Relaxed structures from a DFT study of an interstitial N2 molecule in amorphous In-Ga-Zn oxide (In:Ga:Zn = 3:2:1)

They can include metastable forms and reference structures, such as a clean host or a free molecule. Learned potentials proposed many of the starting structures, and made any amorphous part.

A periodic cell (Ga24In36N2O102Zn12), relaxed in r2SCAN:
176
Lattice="13.0278 0 0 0 13.0278 0 0 0 13.0278" pbc="T T T"
Zn 0.752 8.613 0.008
O 7.616 5.876 0.146
Ga 2.775 5.619 0.157
In 3.668 0.855 0.34
O 9.009 1.039 0.329
O 7.043 2.856 0.313
O 8.537 10.196 0.257
In 6.253 11.015 0.266
O 9.765 7.937 0.66
O 4.467 6.103 0.751
Ga 10.385 9.789 0.845
O 4.005 3.038 0.92
In 12.807 5.137 0.882
O 11.025 11.516 1
Ga 2.803 10.667 1.175
O 5.773 12.914 1.154
In 7.677 8.289 1.331
O 1.126 9.945 1.328
In 10.544 2.343 1.354
O 1.802 4.829 1.437
Zn 7.559 4.444 1.546
O 0.535 12.702 1.728
In 7.467 1.205 1.792
O 3.545 8.685 1.894
O 11.7 3.888 1.994
Ga 2.687 3.311 2.179
O 9.298 5.576 2.167
O 6.533 10.168 2.201
O 3.204 0.794 2.364
O 1.086 2.448 2.354
O 8.702 2.883 2.442
O 12.401 6.62 2.373
In 12.66 10.961 2.435
Ga 4.945 6.08 2.551
In 10.441 7.325 2.648
O 11.149 9.445 2.623
O 3.853 11.136 2.628
Ga 1.442 0.74 2.87
O 6.184 4.779 2.925
O 5.935 7.641 2.914
Ga 4.958 9.442 2.879
O 11.28 1.382 3.054
O 8.501 12.838 3.102
O 8.608 8.324 3.218
In 4.906 12.932 3.201
O 6.239 1.572 3.521
Zn 2.733 7.841 3.493
In 12.561 2.974 3.687
O 3.564 6.11 3.734
Ga 10.164 0.177 3.849
O 3.491 3.22 3.839
In 9.202 4.334 3.865
Zn 7.614 11.248 3.874
O 11.37 11.804 4.139
O 1.032 10.937 4.242
In 5.574 3.378 4.402
In 12.8 6.364 4.409
O 0.718 4.51 4.523
In 7.255 7.446 4.539
O 4.047 9.237 4.494
Zn 2.937 11.059 4.455
O 0.725 0.938 4.59
O 1.187 7.862 4.555
O 11.077 4.197 4.689
O 5.935 11.789 4.699
O 11.048 7.637 4.786
In 10.682 9.765 4.8
Zn 7.787 1.42 4.965
O 3.6 12.884 5.018
In 2.675 4.694 5.104
O 7.633 3.594 5.188
O 8.716 6.085 5.21
O 8.892 10.696 5.225
O 9.618 1.042 5.383
In 12.893 12.165 5.547
O 6.827 8.885 6.043
In 1.105 9.264 6.004
In 2.216 1.152 6.06
O 4.521 4.022 6.178
O 12.29 10.249 6.237
Ga 5.215 12.875 6.17
O 6.395 1.232 6.291
O 6.334 6.249 6.371
In 4.808 9.588 6.366
Ga 11.457 4.329 6.468
Ga 7.788 4.982 6.496
O 12.345 5.98 6.629
In 10.175 6.961 6.642
O 2.786 10.329 6.637
O 2.506 6.059 6.668
Zn 10.561 1.424 6.997
O 12.106 2.717 6.987
O 1.885 2.951 7.09
Zn 4.454 5.936 7.079
O 9.866 4.856 7.246
O 10.133 8.999 7.178
In 8.358 10.217 7.176
O 1.06 12.747 7.164
O 3.852 0.78 7.407
O 5.165 11.403 7.386
Ga 6.748 7.724 7.626
Ga 1.002 6.339 7.691
Zn 7.188 1.999 7.846
O 4.81 7.89 7.788
O 0.558 8.199 7.767
In 3.882 2.997 7.921
O 7.439 4.082 8.049
O 8.431 6.968 7.999
Zn 11.805 9.474 8.039
In 3.093 11.873 8.097
O 11.24 12.971 8.119
O 9.069 1.815 8.255
Ga 0.365 3.1 8.288
O 7.95 11.849 8.439
O 7.083 9.277 8.651
O 0.692 4.886 8.888
O 4.383 4.969 8.891
O 5.644 2.319 9.058
In 9.351 3.835 9.127
In 0.017 12.731 9.13
In 6.087 11.032 9.349
In 9.501 12.958 9.302
O 2.435 7.126 9.355
Ga 3.984 8.223 9.42
O 12.393 10.599 9.43
O 11.35 3.724 9.563
O 4.013 10.004 9.599
O 0.262 1.875 9.736
O 1.905 12.136 9.724
O 3.067 2.316 9.75
In 6.29 4.329 9.777
Zn 0.917 8.369 9.789
Ga 8.624 7.065 9.851
Ga 4.527 1.252 10.117
O 12.249 7.483 10.05
O 4.601 12.461 10.059
Ga 3.41 5.767 10.25
O 6.943 6.411 10.217
In 12.137 5.462 10.445
O 9.767 5.77 10.518
N 7.305 0.538 10.612
O 7.952 3.307 10.624
O 9.253 8.538 10.774
O 9.962 1.251 10.935
O 9.713 11.511 10.932
O 4.462 7.222 10.963
In 1.697 2.938 11.14
In 3.024 11.124 11.145
In 11.645 2.488 11.231
Ga 12.704 10.516 11.227
O 1.355 9.631 11.263
O 6.802 10.678 11.296
Ga 8.566 10.132 11.386
O 2.682 4.764 11.55
Zn 11.011 7.947 11.504
N 7.057 0.2 11.625
O 5.43 4.727 11.647
O 12.694 12.319 11.586
O 4.869 1.672 11.872
O 0.004 4.013 11.853
Ga 6.288 6.436 11.972
Ga 8.599 2.464 12.094
O 11.648 6.229 12.499
O 11.886 9.389 12.494
In 10.504 12.743 12.458
O 1.785 1.545 12.615
O 10.03 3.559 12.613
Ga 5.342 3.267 12.726
O 2.099 7.291 12.774
O 4.198 10.255 12.816
In 9.651 5.669 12.852
In 4.095 8.142 12.946
O 6.231 8.125 12.856
Ga 0.534 0.251 12.986
O 11.917 1.314 12.986
O 2.483 12.117 12.955

A periodic cell (Ga24In36N2O102Zn12), relaxed in HSE06:
176
Lattice="13.0278 0 0 0 13.0278 0 0 0 13.0278" pbc="T T T"
Ga 2.769 5.629 0.133
O 7.644 5.726 0.079
O 8.61 10.206 0.249
In 6.165 11.069 0.223
In 3.619 0.878 0.337
O 7.026 2.812 0.313
O 9.013 1.046 0.361
O 9.755 7.926 0.668
O 4.451 6.089 0.763
Ga 10.428 9.779 0.818
O 3.964 3.046 0.879
In 12.792 5.172 0.882
O 11.077 11.507 0.976
Ga 2.817 10.664 1.151
O 5.792 12.931 1.169
In 7.691 8.415 1.321
O 1.134 9.964 1.305
In 10.531 2.364 1.353
O 1.776 4.849 1.402
Zn 7.556 4.425 1.549
O 0.557 12.716 1.72
In 7.476 1.204 1.816
O 3.536 8.68 1.878
O 11.702 3.901 1.96
O 6.451 10.1 2.024
Ga 2.674 3.348 2.152
O 9.28 5.588 2.195
O 3.21 0.795 2.361
O 1.094 2.466 2.372
O 12.364 6.62 2.394
In 12.679 10.974 2.411
O 8.701 2.889 2.459
Ga 4.945 6.092 2.557
In 10.411 7.334 2.646
O 11.172 9.456 2.616
O 3.861 11.14 2.602
Ga 4.951 9.43 2.848
Ga 1.45 0.758 2.87
O 6.162 4.769 2.907
O 11.31 1.428 3.047
O 5.921 7.642 2.957
O 8.604 8.364 3.212
In 4.91 12.932 3.187
O 8.548 12.882 3.153
O 6.233 1.576 3.534
Zn 2.732 7.85 3.491
In 12.558 3.034 3.655
O 3.555 6.12 3.728
O 3.492 3.27 3.794
Ga 10.218 0.241 3.873
In 9.186 4.359 3.873
O 11.384 11.829 4.137
O 1.042 10.915 4.221
Zn 7.729 11.464 4.187
In 5.553 3.39 4.372
In 12.784 6.398 4.413
Zn 2.948 11.061 4.429
O 0.704 4.543 4.518
In 7.272 7.486 4.531
O 4.06 9.269 4.482
O 0.762 0.9 4.592
O 1.191 7.862 4.568
O 11.056 4.197 4.684
O 5.939 11.798 4.688
O 11.014 7.655 4.79
In 10.717 9.775 4.763
Zn 7.809 1.507 4.995
O 3.619 12.88 5.013
In 2.668 4.707 5.074
O 7.612 3.618 5.18
O 8.687 6.103 5.223
O 9.644 1.083 5.398
O 8.976 10.67 5.374
In 12.925 12.133 5.522
In 1.121 9.257 6.012
In 2.213 1.113 6.076
O 6.834 8.881 6.053
O 4.493 3.984 6.158
O 12.296 10.223 6.212
Ga 5.215 12.872 6.174
O 6.445 1.172 6.319
O 6.303 6.237 6.38
In 4.816 9.584 6.356
Ga 11.445 4.341 6.457
Ga 7.758 4.997 6.503
O 12.328 5.993 6.604
In 10.156 6.958 6.645
O 2.792 10.319 6.637
O 2.489 6.022 6.665
Zn 10.569 1.428 7.034
O 12.093 2.744 6.998
O 1.883 2.905 7.096
Zn 4.433 5.919 7.079
O 9.863 4.867 7.247
O 1.045 12.72 7.154
O 10.167 8.929 7.308
In 8.433 10.139 7.302
O 3.85 0.759 7.403
O 5.171 11.388 7.379
Ga 6.72 7.71 7.61
Ga 0.979 6.324 7.669
O 4.793 7.898 7.772
O 0.581 8.188 7.764
Zn 7.177 1.982 7.877
In 3.867 2.99 7.921
O 7.439 4.071 8.047
O 8.396 6.959 7.993
Zn 11.865 9.442 8.05
In 3.112 11.848 8.094
O 11.241 12.994 8.169
O 9.06 1.799 8.281
Ga 0.37 3.089 8.276
O 7.985 11.789 8.506
O 7.053 9.246 8.668
O 0.647 4.88 8.855
O 4.386 4.952 8.886
O 5.619 2.317 9.06
In 9.334 3.825 9.12
In 0.027 12.728 9.127
In 9.512 12.957 9.33
O 2.459 7.115 9.353
Ga 3.996 8.219 9.418
O 12.386 10.622 9.428
In 6.087 11.015 9.355
O 11.305 3.722 9.592
O 4.013 10 9.599
O 0.249 1.881 9.729
O 1.916 12.13 9.698
O 3.054 2.314 9.75
In 6.288 4.315 9.772
Ga 8.607 7.071 9.842
Zn 0.947 8.322 9.813
O 4.608 12.452 10.044
Ga 4.507 1.241 10.114
O 12.277 7.453 10.051
O 6.948 6.374 10.22
Ga 3.436 5.765 10.252
In 12.123 5.446 10.441
O 9.778 5.814 10.521
N 7.273 0.537 10.621
O 7.948 3.304 10.621
O 9.236 8.555 10.751
O 9.94 1.254 10.962
O 4.476 7.219 10.951
O 9.718 11.528 10.955
In 1.682 2.941 11.133
In 3.007 11.118 11.13
In 11.626 2.486 11.233
O 1.342 9.643 11.245
Ga 12.693 10.527 11.218
O 6.804 10.682 11.313
Ga 8.576 10.146 11.398
O 2.662 4.771 11.53
Zn 11.001 7.94 11.456
N 7.057 0.212 11.637
O 5.41 4.699 11.635
O 12.701 12.325 11.585
O 13.018 4.006 11.829
O 4.84 1.646 11.873
Ga 6.326 6.373 11.978
Ga 8.59 2.47 12.103
O 11.645 6.222 12.498
O 11.88 9.375 12.463
In 10.481 12.749 12.483
O 1.751 1.543 12.599
O 10.018 3.56 12.621
Ga 5.337 3.239 12.717
In 9.659 5.673 12.841
O 2.13 7.308 12.753
O 4.177 10.219 12.775
O 6.268 8.029 12.868
In 4.142 8.117 12.947
O 2.53 12.118 12.938
Ga 0.492 0.27 12.987
O 11.889 1.317 12.985
Zn 0.783 8.634 13.009
